Relaxed structures from a DFT study of N on O's site in amorphous InGaZnO4 (cooled at 270 K/ps)

They can include metastable forms and reference structures, such as a clean host or a free molecule. Learned potentials proposed many of the starting structures, and made any amorphous part.

A periodic cell (24 Ga, 24 In, 1 N, 95 O and 24 Zn atoms, charge +1), relaxed in r2SCAN:
168
Lattice="13.0094 0 0 0 13.0094 0 0 0 13.0094" pbc="T T T"
O 6.872 10.242 0.037
O 7.339 2.574 0.088
O 8.907 7.914 0.235
Ga 8.276 11.413 0.35
O 3.283 2.535 0.489
Zn 3.732 8.096 0.532
O 3.267 5.995 0.651
O 12.87 10.103 0.742
In 5.351 5.663 0.867
O 11.614 12.596 0.907
O 12.001 3.153 0.985
Zn 10.691 7.335 1.141
O 8.385 0.047 1.199
O 7.463 5.448 1.191
O 5.556 7.667 1.386
In 7.359 8.81 1.486
O 4.181 12.856 1.516
In 10.95 10.711 1.698
O 0.795 6.984 1.889
Ga 10.939 4.152 2.038
O 1.288 12.306 1.985
In 7.366 3.425 2.139
Zn 0.422 8.874 2.095
O 3.512 9.214 2.099
O 8.742 10.45 2.061
O 10.175 5.793 2.18
O 5.151 4.088 2.256
O 11.237 8.705 2.409
In 2.911 11.144 2.389
In 12.569 0.484 2.507
In 3.259 3.018 2.459
O 9.516 3.01 2.541
Zn 2.542 6.179 2.579
O 1.259 1.814 2.8
Zn 7.906 0.281 3.059
O 6.684 1.788 3.1
Zn 8.542 6.084 3.079
Ga 4.816 8.37 3.234
In 5.115 0.469 3.302
O 2.035 4.386 3.396
O 6.517 9.027 3.4
O 12.146 4.47 3.549
Zn 0.066 6.281 3.567
O 4.269 6.614 3.602
O 1.253 9.916 3.573
O 11.587 11.764 3.551
Zn 7.543 10.598 3.749
Ga 0.458 3.184 3.78
O 7.426 4.798 3.945
O 6.527 12.165 3.924
Zn 5.515 5.127 3.953
O 11.937 1.731 4.093
Ga 10.111 2.132 4.079
O 8.89 7.746 4.148
Ga 10.653 8.358 4.136
O 3.616 12.102 4.117
Zn 2.102 0.578 4.166
O 3.689 1.859 4.196
O 9.347 0.505 4.287
O 1.729 7.009 4.485
O 11.711 6.941 4.77
Ga 2.114 8.761 4.75
O 3.944 9.118 4.881
Ga 10.232 12.004 4.868
In 13.006 10.937 5.11
Zn 10.878 5.177 5.159
O 11.417 9.604 5.237
O 8.854 10.82 5.164
O 9.835 3.35 5.411
Zn 3.239 6.163 5.432
O 1.037 2.699 5.489
O 4.601 4.563 5.563
N 1.14 12.697 5.613
Zn 8.103 4.216 5.72
In 3.081 3.203 5.759
Ga 8.174 7.358 5.845
In 4.211 11.081 5.787
Zn 12.665 0.94 6.118
O 6.415 6.937 6.195
O 1.102 9.296 6.238
O 9.2 5.887 6.258
Zn 12.406 8.177 6.273
O 11.287 12.46 6.304
O 6.083 10.393 6.55
O 2.266 12.367 6.57
O 2.096 4.966 6.676
Ga 7.947 10.491 6.716
O 11.681 4.719 6.89
O 6.928 3.511 7.056
In 5.178 8.524 7.121
O 8.278 8.703 7.146
In 0.442 3.798 7.217
O 3.959 6.868 7.168
Zn 10.466 3.036 7.259
In 5.678 5.201 7.313
O 3.559 10.02 7.504
O 12.274 2.102 7.636
O 2.786 2.226 7.695
O 11.329 7.813 7.73
Zn 10.183 12.67 7.873
Ga 2.433 0.426 8.089
In 10.524 5.979 8.082
Ga 1.723 9.552 8.091
O 8.632 11.521 8.058
O 9.645 1.513 8.259
In 2.407 6.228 8.425
O 0.032 10.358 8.495
In 7.795 2.4 8.593
O 9.393 4.18 8.685
O 1.176 7.859 8.714
O 4.292 4.62 8.9
O 3.932 12.824 8.926
Ga 2.969 3.383 9.137
O 1.304 4.398 9.117
O 6.887 5.913 9.07
In 7.769 8.004 9.059
Zn 12.274 8.551 9.175
O 1.06 0.232 9.283
O 6.816 0.673 9.311
O 5.705 8.427 9.266
Zn 4.052 10.84 9.292
Zn 11.425 1.704 9.393
Ga 12.92 11.809 9.561
O 11.243 12.72 9.642
O 9.342 6.833 9.676
O 2.467 9.94 9.841
O 11.878 5.814 9.886
In 7.725 11.782 9.871
Ga 8.365 5.001 9.977
Ga 5.237 0.244 10.134
O 7.234 3.45 10.348
O 3.23 6.684 10.348
In 5.229 6.158 10.368
O 8.034 9.638 10.44
O 5.649 11.369 10.357
Ga 0.036 4.564 10.507
O 12.067 3.017 10.678
O 2.729 2.673 10.77
Ga 2.612 8.4 10.84
O 11.215 8.537 10.888
Zn 1.522 1.163 10.995
Ga 10.756 6.606 11.116
In 6.019 9.362 11.328
O 12.722 11.226 11.32
Zn 9.529 9.22 11.625
O 5.135 1.291 11.671
Ga 6.136 2.935 11.731
O 9.214 5.35 11.656
O 8.357 12.584 11.686
O 6.578 7.04 11.77
In 10.918 12.506 11.806
O 4.104 8.878 11.88
O 5.073 4.492 11.974
O 1 4.891 12.026
O 1.263 8.168 12.047
Zn 12.699 9.289 11.972
O 12.939 0.9 12.083
O 10.178 1.49 12.096
O 2.514 12.841 12.103
In 2.916 4.226 12.276
Ga 11.814 2.352 12.404
Ga 8.069 6.334 12.674
O 11.643 6.566 12.729
O 9.992 10.77 12.7
Ga 8.497 1.181 12.765
Ga 3.772 0.794 13.001
Zn 0.59 6.558 12.958
In 0.72 12.061 13.007

A periodic cell (24 Ga, 24 In, 1 N, 95 O and 24 Zn atoms, charge +1), relaxed in HSE06:
168
Lattice="13.0094 0 0 0 13.0094 0 0 0 13.0094" pbc="T T T"
Ga 3.772 0.794 0.008
O 6.869 10.251 0.014
In 0.715 12.056 0.013
O 7.338 2.566 0.081
O 8.877 7.916 0.242
Ga 8.267 11.427 0.331
O 3.272 2.53 0.511
Zn 3.777 8.118 0.53
O 3.277 5.987 0.643
O 12.843 10.101 0.736
O 11.985 3.223 0.938
In 5.337 5.645 0.89
O 11.629 12.592 0.934
Zn 10.66 7.334 1.146
O 8.385 0.05 1.186
O 7.438 5.422 1.167
O 5.569 7.649 1.377
In 7.341 8.834 1.459
O 4.184 12.872 1.539
In 10.934 10.713 1.691
O 0.798 6.992 1.889
Ga 10.931 4.156 2.041
O 8.738 10.458 2.036
O 1.296 12.271 1.987
In 7.371 3.424 2.132
Zn 0.403 8.88 2.094
O 3.553 9.247 2.091
O 10.159 5.79 2.186
O 5.137 4.074 2.264
O 11.215 8.716 2.412
In 2.939 11.157 2.402
In 12.589 0.435 2.545
In 3.254 3.007 2.475
O 9.518 3.013 2.547
Zn 2.546 6.175 2.567
O 1.258 1.785 2.815
Zn 7.91 0.293 3.045
O 6.68 1.795 3.083
Zn 8.544 6.087 3.11
Ga 4.825 8.365 3.229
In 5.126 0.477 3.316
O 2.013 4.377 3.353
O 6.523 9.026 3.369
O 12.143 4.453 3.549
Zn 0.078 6.261 3.562
O 4.282 6.61 3.59
O 1.261 9.905 3.569
O 11.588 11.746 3.563
Zn 7.548 10.595 3.744
Ga 0.46 3.169 3.774
O 7.424 4.787 3.939
O 6.534 12.169 3.897
Zn 5.508 5.099 3.96
O 11.941 1.718 4.083
Ga 10.12 2.129 4.077
Ga 10.661 8.355 4.141
O 3.632 12.104 4.139
Zn 2.113 0.583 4.203
O 3.696 1.865 4.21
O 8.901 7.741 4.182
O 9.361 0.501 4.263
O 1.743 6.999 4.485
Ga 2.116 8.751 4.741
O 11.724 6.938 4.758
O 3.941 9.11 4.858
Ga 10.23 12.006 4.874
In 0.011 10.92 5.094
Zn 10.892 5.176 5.174
O 11.434 9.598 5.236
O 8.85 10.826 5.17
O 9.839 3.335 5.415
Zn 3.249 6.157 5.435
O 1.057 2.711 5.485
O 4.601 4.552 5.58
N 1.128 12.68 5.626
Zn 8.109 4.208 5.72
In 3.092 3.194 5.788
In 4.231 11.043 5.767
Ga 8.191 7.353 5.877
Zn 12.643 0.921 6.123
O 6.434 6.933 6.236
O 1.108 9.299 6.223
O 9.211 5.875 6.263
Zn 12.412 8.167 6.271
O 11.252 12.472 6.318
O 6.089 10.367 6.524
O 2.229 12.378 6.573
O 2.108 4.953 6.69
Ga 7.95 10.485 6.721
O 11.688 4.718 6.905
O 6.932 3.522 7.072
In 5.192 8.515 7.143
In 0.445 3.799 7.208
O 3.969 6.867 7.167
O 8.287 8.705 7.164
Zn 10.463 3.038 7.266
In 5.677 5.201 7.328
O 3.567 10.019 7.478
O 12.278 2.11 7.629
O 2.793 2.224 7.709
O 11.325 7.793 7.72
Zn 10.158 12.679 7.892
Ga 2.426 0.425 8.092
In 10.527 5.971 8.093
Ga 1.727 9.537 8.077
O 8.601 11.532 8.064
O 9.636 1.528 8.281
In 2.417 6.233 8.418
O 0.047 10.354 8.509
In 7.788 2.408 8.604
O 9.385 4.191 8.69
O 1.167 7.841 8.652
O 4.29 4.612 8.908
O 3.923 12.831 8.932
Ga 2.954 3.39 9.145
O 1.298 4.405 9.107
O 6.868 5.921 9.087
In 7.77 8.01 9.069
O 5.733 8.48 9.245
Zn 12.264 8.555 9.153
O 1.063 0.227 9.293
O 6.803 0.688 9.309
Zn 4.055 10.846 9.267
Zn 11.438 1.699 9.39
Ga 12.923 11.806 9.566
O 9.335 6.836 9.663
O 11.25 12.716 9.653
O 2.487 9.914 9.81
O 11.861 5.799 9.9
In 7.708 11.794 9.872
Ga 8.358 5.014 9.975
Ga 5.232 0.25 10.133
O 3.262 6.717 10.311
O 5.647 11.38 10.346
O 7.227 3.459 10.352
In 5.225 6.115 10.391
O 8.032 9.65 10.437
Ga 0.038 4.563 10.506
O 12.085 3.009 10.68
O 2.705 2.686 10.778
Ga 2.635 8.409 10.845
O 11.207 8.544 10.873
Zn 1.517 1.151 11.01
Ga 10.748 6.615 11.116
In 6.021 9.374 11.305
O 12.738 11.235 11.327
O 9.197 5.382 11.649
Zn 9.533 9.247 11.612
O 5.119 1.295 11.671
Ga 6.135 2.933 11.734
O 6.567 7.045 11.748
O 8.312 12.595 11.679
In 10.956 12.517 11.82
O 4.116 8.903 11.876
O 5.059 4.479 11.984
O 1.02 4.912 12.006
O 1.265 8.172 12.019
Zn 12.698 9.287 11.966
O 12.924 0.893 12.098
O 10.181 1.47 12.102
O 2.503 12.846 12.138
In 2.905 4.206 12.301
Ga 11.805 2.354 12.403
Ga 8.041 6.342 12.673
O 11.638 6.617 12.724
O 9.99 10.804 12.685
Ga 8.492 1.175 12.753
Zn 0.587 6.569 12.952

A periodic cell (24 Ga, 24 In, 96 O and 24 Zn atoms), relaxed in r2SCAN:
168
Lattice="13.0094 0 0 0 13.0094 0 0 0 13.0094" pbc="T T T"
O 7.369 2.591 0.117
O 6.847 10.241 0.054
O 8.896 7.926 0.237
Ga 8.242 11.431 0.356
O 3.331 2.534 0.48
Zn 3.75 8.061 0.579
O 11.926 3.49 0.723
O 3.255 5.977 0.68
O 12.83 10.069 0.736
In 5.325 5.614 0.936
O 11.743 12.604 0.966
O 8.431 0.051 1.234
O 7.443 5.442 1.198
Zn 10.665 7.356 1.165
O 5.566 7.628 1.405
In 7.34 8.804 1.49
O 4.266 12.838 1.486
In 10.931 10.716 1.673
O 0.811 6.955 1.912
O 1.417 12.275 1.892
Ga 10.913 4.2 1.996
O 8.714 10.438 2.046
Zn 0.409 8.85 2.082
O 3.525 9.173 2.149
In 7.346 3.416 2.152
O 10.137 5.832 2.214
O 5.103 4.021 2.287
O 11.222 8.703 2.444
In 2.989 11.131 2.362
In 3.105 2.894 2.461
O 9.504 3.03 2.494
O 1.129 1.98 2.557
Zn 2.548 6.136 2.622
In 12.79 0.305 2.738
Zn 7.914 0.27 3.078
O 6.698 1.781 3.139
Zn 8.504 6.084 3.111
In 5.126 0.457 3.301
Ga 4.819 8.354 3.299
O 6.52 9.007 3.418
O 2.101 4.37 3.536
O 12.137 4.482 3.515
O 11.422 11.666 3.529
Zn 0.082 6.278 3.597
O 4.273 6.593 3.63
O 1.23 9.907 3.55
Ga 0.404 3.151 3.751
Zn 7.539 10.581 3.759
O 6.548 12.162 3.946
O 11.871 1.775 4.034
Ga 10.069 2.151 4.028
O 7.401 4.781 3.962
Zn 5.472 5.046 3.963
O 3.712 11.985 4.094
O 3.654 1.795 4.212
O 8.875 7.725 4.196
Ga 10.645 8.311 4.161
O 9.303 0.542 4.364
O 1.725 7.055 4.528
Zn 2.413 0.349 4.801
O 11.719 6.903 4.798
Ga 2.135 8.815 4.753
O 0.621 12.785 4.773
O 3.971 9.115 4.946
Ga 10.166 12.01 4.878
In 12.9 10.868 5.023
Zn 10.89 5.144 5.17
O 8.828 10.799 5.192
O 11.38 9.52 5.308
O 9.824 3.354 5.389
Zn 3.23 6.175 5.449
O 1.021 2.605 5.455
O 4.607 4.554 5.606
In 3.04 3.243 5.693
Zn 8.094 4.203 5.735
Zn 12.503 0.987 5.89
Ga 8.186 7.333 5.9
In 4.318 11.123 5.888
O 1.1 9.407 6.212
O 9.205 5.853 6.29
O 6.425 6.937 6.267
Zn 12.458 8.133 6.297
O 11.301 12.392 6.287
O 3.025 12.688 6.538
O 6.129 10.35 6.644
O 2.051 4.961 6.655
Ga 7.988 10.443 6.769
O 11.698 4.659 6.907
O 6.94 3.492 7.083
Zn 10.463 3.006 7.236
In 0.464 3.705 7.222
O 3.946 6.845 7.188
In 5.151 8.509 7.172
O 8.333 8.668 7.202
In 5.686 5.181 7.344
O 12.268 2.016 7.552
O 3.562 10.008 7.577
O 2.78 2.302 7.704
O 11.321 7.778 7.721
Zn 10.234 12.638 7.88
Ga 2.617 0.468 8.101
In 10.549 5.938 8.099
Ga 1.73 9.543 8.097
O 8.692 11.486 8.091
O 9.659 1.482 8.232
In 2.37 6.228 8.418
O 0.039 10.361 8.497
In 7.82 2.376 8.611
O 1.112 7.843 8.571
O 9.409 4.145 8.712
O 4.311 4.643 8.941
O 1.3 4.402 9.111
O 6.905 5.88 9.1
In 7.773 7.963 9.096
Zn 12.232 8.588 9.146
O 1.125 0.212 9.187
Ga 2.983 3.412 9.156
O 6.851 0.635 9.304
Zn 11.468 1.676 9.342
O 5.703 8.368 9.307
O 3.878 12.878 9.26
Zn 3.99 10.889 9.375
Ga 12.969 11.822 9.551
O 11.281 12.712 9.648
O 9.362 6.806 9.687
O 11.885 5.822 9.911
O 2.429 9.906 9.88
In 7.763 11.749 9.89
Ga 8.382 4.975 10.003
Ga 5.337 0.226 10.246
O 3.213 6.709 10.335
O 7.261 3.418 10.375
In 5.223 6.188 10.372
O 5.684 11.326 10.373
Ga 0.039 4.559 10.506
O 8.05 9.62 10.453
O 12.063 3.012 10.606
O 2.736 2.682 10.778
Zn 1.562 1.125 10.934
Ga 2.628 8.4 10.908
O 11.208 8.566 10.866
Ga 10.754 6.624 11.125
In 6.028 9.346 11.342
O 12.776 11.223 11.312
Zn 9.541 9.237 11.648
O 5.199 1.305 11.739
O 9.209 5.354 11.684
O 6.603 7.078 11.744
O 8.213 12.602 11.734
Ga 6.158 2.959 11.771
O 4.11 8.878 11.936
In 11.02 12.529 11.851
O 12.927 0.919 12.007
O 5.09 4.513 11.996
O 1.025 4.909 12.001
Zn 12.701 9.269 11.972
O 10.179 1.457 12.101
O 1.259 8.145 12.077
O 2.529 12.859 12.099
In 2.925 4.216 12.29
Ga 11.803 2.379 12.357
Ga 8.051 6.341 12.688
O 11.641 6.66 12.735
O 9.977 10.832 12.682
Ga 8.499 1.177 12.787
Ga 3.793 0.79 13.004
Zn 0.577 6.528 12.986
In 0.729 12.084 13.002

A periodic cell (24 Ga, 24 In, 1 N, 95 O and 24 Zn atoms, net moment 1 μB), relaxed in r2SCAN:
168
Lattice="13.0094 0 0 0 13.0094 0 0 0 13.0094" pbc="T T T"
O 7.347 2.565 0.106
O 6.837 10.245 0.068
O 8.868 7.942 0.229
O 3.029 2.791 0.322
Ga 8.245 11.432 0.365
O 11.875 3.592 0.585
O 3.288 6.055 0.559
Zn 3.79 8.073 0.563
O 12.8 10.006 0.74
In 5.346 5.583 0.843
O 11.797 12.551 0.984
O 7.443 5.398 1.134
O 8.572 0.064 1.179
Zn 10.604 7.365 1.19
O 5.565 7.575 1.436
In 7.311 8.8 1.501
O 4.167 0.826 1.637
In 10.929 10.67 1.686
O 1.501 12.235 1.861
Ga 10.906 4.169 1.957
O 0.852 6.872 1.958
O 8.736 10.403 2.025
In 7.34 3.407 2.15
Zn 0.312 8.753 2.094
O 3.577 9.154 2.129
O 5.113 4.012 2.219
O 10.106 5.797 2.16
In 3.153 2.678 2.362
Zn 2.582 5.934 2.433
O 1.118 1.878 2.529
O 9.527 2.992 2.478
O 11.232 8.655 2.508
In 12.824 0.206 2.747
In 2.727 10.898 2.659
Zn 7.965 0.295 2.963
Zn 8.547 6.094 3.165
O 6.812 1.827 3.301
Ga 4.799 8.302 3.305
In 5.195 0.505 3.385
O 2.138 4.277 3.429
O 12.147 4.383 3.439
O 6.531 8.901 3.458
O 6.582 12.055 3.453
Zn 0.116 6.181 3.612
O 4.095 6.575 3.631
O 1.154 9.772 3.567
O 11.412 11.59 3.568
Ga 0.44 3.097 3.688
Zn 7.546 10.497 3.783
O 7.37 4.819 3.93
Zn 5.41 5.03 3.894
O 11.882 1.665 4.05
Ga 10.086 2.103 4.006
O 3.759 11.976 4.079
O 8.948 7.734 4.243
O 3.697 1.794 4.291
Ga 10.751 8.23 4.259
O 9.259 0.528 4.365
Zn 2.443 0.388 4.785
O 11.676 6.693 4.757
Ga 2.072 8.826 4.887
O 3.93 9.07 4.922
Ga 10.133 12.029 4.862
N 0.684 12.767 4.901
O 1.416 7.136 4.976
Zn 10.836 5.021 5.147
O 8.856 10.749 5.186
In 12.84 10.883 5.221
O 1.011 2.658 5.416
O 9.798 3.299 5.372
Zn 3.18 6.203 5.433
O 11.729 9.23 5.415
In 3.046 3.266 5.641
O 4.624 4.569 5.567
Zn 8.042 4.155 5.678
Ga 8.214 7.317 5.914
In 4.15 11.047 5.938
Zn 12.568 0.945 5.952
O 6.447 6.944 6.245
O 1.533 10.027 6.198
O 9.156 5.787 6.291
Zn 12.742 7.646 6.326
O 11.242 12.326 6.31
O 6.121 10.346 6.506
O 3.063 12.742 6.537
O 2.08 4.939 6.622
Ga 7.958 10.431 6.751
O 11.686 4.618 6.896
O 6.919 3.47 7.067
Zn 10.453 2.969 7.225
In 0.468 3.693 7.189
O 4.002 6.83 7.161
In 5.205 8.501 7.155
O 8.328 8.668 7.213
In 5.688 5.187 7.301
O 12.258 1.996 7.541
O 11.29 7.691 7.591
O 2.722 2.31 7.667
O 3.687 9.962 7.692
O 1.097 7.819 7.939
Zn 10.191 12.611 7.897
Ga 1.718 9.567 8.034
Ga 2.589 0.485 8.098
In 10.514 5.889 8.076
O 8.639 11.473 8.086
O 9.639 1.457 8.23
In 2.38 6.26 8.339
O 12.977 10.359 8.46
In 7.803 2.371 8.595
O 9.408 4.114 8.712
O 4.304 4.663 8.91
Zn 11.844 8.835 8.922
Ga 2.961 3.445 9.085
O 1.28 4.466 9.056
O 6.914 5.868 9.081
In 7.763 7.962 9.1
O 1.09 0.202 9.17
O 6.801 0.642 9.287
Zn 11.45 1.64 9.326
O 5.698 8.338 9.319
O 3.813 12.864 9.285
Zn 3.939 10.873 9.437
Ga 12.951 11.809 9.55
O 9.355 6.817 9.656
O 11.258 12.678 9.655
O 2.326 9.835 9.835
O 11.837 5.83 9.885
In 7.714 11.765 9.884
Ga 8.391 4.974 9.993
Ga 5.287 0.244 10.239
In 5.219 6.23 10.311
O 3.162 6.722 10.293
O 7.308 3.412 10.373
Ga 0.004 4.577 10.441
O 8.022 9.634 10.444
O 5.638 11.34 10.396
O 12.102 2.986 10.546
O 2.674 2.728 10.697
O 11.138 8.655 10.753
Zn 1.517 1.169 10.904
Ga 2.611 8.4 10.944
Ga 10.742 6.691 11.078
In 6.032 9.357 11.347
O 12.812 11.21 11.315
O 5.142 1.41 11.668
Ga 6.17 2.997 11.74
O 9.232 5.392 11.662
O 6.582 7.089 11.744
Zn 9.499 9.257 11.662
O 8.133 12.601 11.731
O 5.095 4.551 11.908
O 0.952 5.008 11.927
O 4.099 8.916 11.914
In 11.056 12.521 11.877
O 12.908 0.904 12.003
O 10.184 1.445 12.037
Zn 12.637 9.231 11.953
In 2.881 4.4 12.112
O 1.234 8.154 12.084
O 2.549 12.952 12.102
Ga 11.797 2.389 12.302
Ga 8.5 1.18 12.728
Ga 8.05 6.346 12.67
O 11.625 6.897 12.69
O 9.976 10.848 12.671
Ga 3.696 1.103 12.911
Zn 0.524 6.552 12.996
In 0.786 12.07 12.981

A periodic cell (24 Ga, 24 In, 1 N, 95 O and 24 Zn atoms, net moment 1 μB), relaxed in HSE06:
168
Lattice="13.0094 0 0 0 13.0094 0 0 0 13.0094" pbc="T T T"
O 6.84 10.248 0.046
O 7.349 2.56 0.091
O 8.845 7.937 0.235
O 3.034 2.784 0.339
Ga 8.243 11.438 0.35
O 3.296 6.053 0.545
O 11.863 3.566 0.602
Zn 3.818 8.086 0.552
O 12.774 10.006 0.741
In 5.335 5.574 0.846
O 11.791 12.553 0.985
O 7.418 5.369 1.093
O 8.543 0.065 1.167
Zn 10.587 7.355 1.189
O 5.576 7.565 1.417
In 7.297 8.815 1.478
O 4.154 0.823 1.653
In 10.922 10.676 1.682
O 1.458 12.195 1.891
Ga 10.906 4.166 1.97
O 0.847 6.878 1.951
O 8.733 10.411 2.005
In 7.343 3.415 2.134
Zn 0.294 8.757 2.096
O 3.602 9.184 2.109
O 5.107 4.015 2.215
O 10.097 5.788 2.168
In 3.149 2.676 2.374
Zn 2.584 5.944 2.418
O 9.526 2.999 2.492
O 11.21 8.661 2.505
O 1.126 1.854 2.561
In 12.799 0.224 2.733
In 2.725 10.895 2.679
Zn 7.96 0.31 2.961
Zn 8.563 6.093 3.206
O 6.798 1.839 3.267
Ga 4.796 8.312 3.293
In 5.197 0.514 3.382
O 2.123 4.278 3.39
O 12.152 4.371 3.447
O 6.527 8.915 3.42
O 6.586 12.086 3.512
Zn 0.127 6.17 3.611
O 4.106 6.581 3.618
O 1.165 9.755 3.569
O 11.422 11.602 3.564
Ga 0.459 3.099 3.697
Zn 7.542 10.508 3.769
O 7.371 4.812 3.923
Zn 5.406 5.015 3.894
O 11.886 1.656 4.05
Ga 10.096 2.108 4.011
O 3.773 11.968 4.076
O 9.276 0.528 4.341
O 3.703 1.8 4.296
O 8.951 7.732 4.272
Ga 10.75 8.229 4.256
O 11.686 6.703 4.748
Zn 2.462 0.37 4.785
Ga 2.077 8.815 4.895
O 3.924 9.084 4.899
Ga 10.134 12.031 4.862
O 1.436 7.122 4.965
N 0.692 12.752 4.961
Zn 10.853 5.027 5.164
O 8.847 10.762 5.185
In 12.849 10.865 5.189
O 1.032 2.673 5.423
O 9.808 3.296 5.38
Zn 3.187 6.184 5.424
O 11.716 9.241 5.405
O 4.623 4.557 5.572
In 3.07 3.235 5.684
Zn 8.05 4.152 5.678
Ga 8.227 7.317 5.944
In 4.18 11.042 5.928
Zn 12.533 0.942 5.964
O 1.5 9.992 6.201
O 9.168 5.785 6.293
O 6.464 6.943 6.285
Zn 12.735 7.659 6.328
O 11.218 12.335 6.314
O 6.125 10.328 6.505
O 3.092 12.724 6.544
O 2.101 4.916 6.636
Ga 7.96 10.431 6.751
O 11.697 4.637 6.908
O 6.923 3.481 7.078
O 4.009 6.83 7.148
Zn 10.446 2.986 7.24
In 0.465 3.705 7.176
In 5.208 8.495 7.171
O 8.334 8.674 7.23
In 5.684 5.187 7.306
O 12.254 2.023 7.545
O 11.291 7.69 7.599
O 2.764 2.295 7.681
O 3.688 9.955 7.665
O 1.113 7.799 7.926
Zn 10.174 12.622 7.907
Ga 1.71 9.551 8.03
Ga 2.611 0.472 8.098
In 10.52 5.894 8.086
O 8.619 11.481 8.091
O 9.628 1.471 8.248
In 2.395 6.255 8.326
O 12.981 10.348 8.491
In 7.79 2.369 8.597
O 9.406 4.13 8.708
O 4.299 4.667 8.905
Zn 11.817 8.845 8.93
O 1.276 4.462 9.045
Ga 2.955 3.45 9.088
O 6.903 5.87 9.091
In 7.763 7.961 9.105
O 1.107 0.193 9.167
O 6.793 0.644 9.287
Zn 11.453 1.644 9.33
O 5.711 8.345 9.309
O 3.814 12.861 9.305
Zn 3.945 10.871 9.41
O 9.351 6.822 9.645
Ga 12.962 11.812 9.556
O 11.272 12.68 9.66
O 2.342 9.825 9.812
O 11.826 5.817 9.895
In 7.702 11.764 9.882
Ga 8.383 4.977 9.983
Ga 5.289 0.241 10.246
In 5.215 6.228 10.312
O 3.178 6.744 10.259
O 7.304 3.411 10.364
Ga 0.009 4.575 10.438
O 8.015 9.636 10.439
O 5.644 11.338 10.387
O 12.105 2.989 10.56
O 2.666 2.74 10.7
O 11.126 8.65 10.766
Zn 1.529 1.157 10.909
Ga 2.616 8.403 10.931
Ga 10.734 6.684 11.08
In 6.031 9.359 11.332
O 12.826 11.229 11.327
O 9.21 5.412 11.647
O 5.139 1.41 11.672
Ga 6.17 3.001 11.736
O 6.575 7.099 11.72
Zn 9.491 9.268 11.662
O 8.119 12.603 11.717
O 5.086 4.546 11.906
O 0.969 5.015 11.912
O 4.105 8.919 11.896
Zn 12.64 9.244 11.948
In 11.073 12.522 11.877
O 12.909 0.905 12.012
O 10.187 1.427 12.043
In 2.877 4.379 12.132
O 1.231 8.159 12.057
O 2.541 12.957 12.138
Ga 11.791 2.385 12.305
Ga 8.495 1.173 12.716
Ga 8.026 6.35 12.661
O 11.611 6.885 12.691
O 9.976 10.866 12.662
Ga 3.704 1.102 12.925
Zn 0.519 6.562 12.979
In 0.781 12.085 12.999
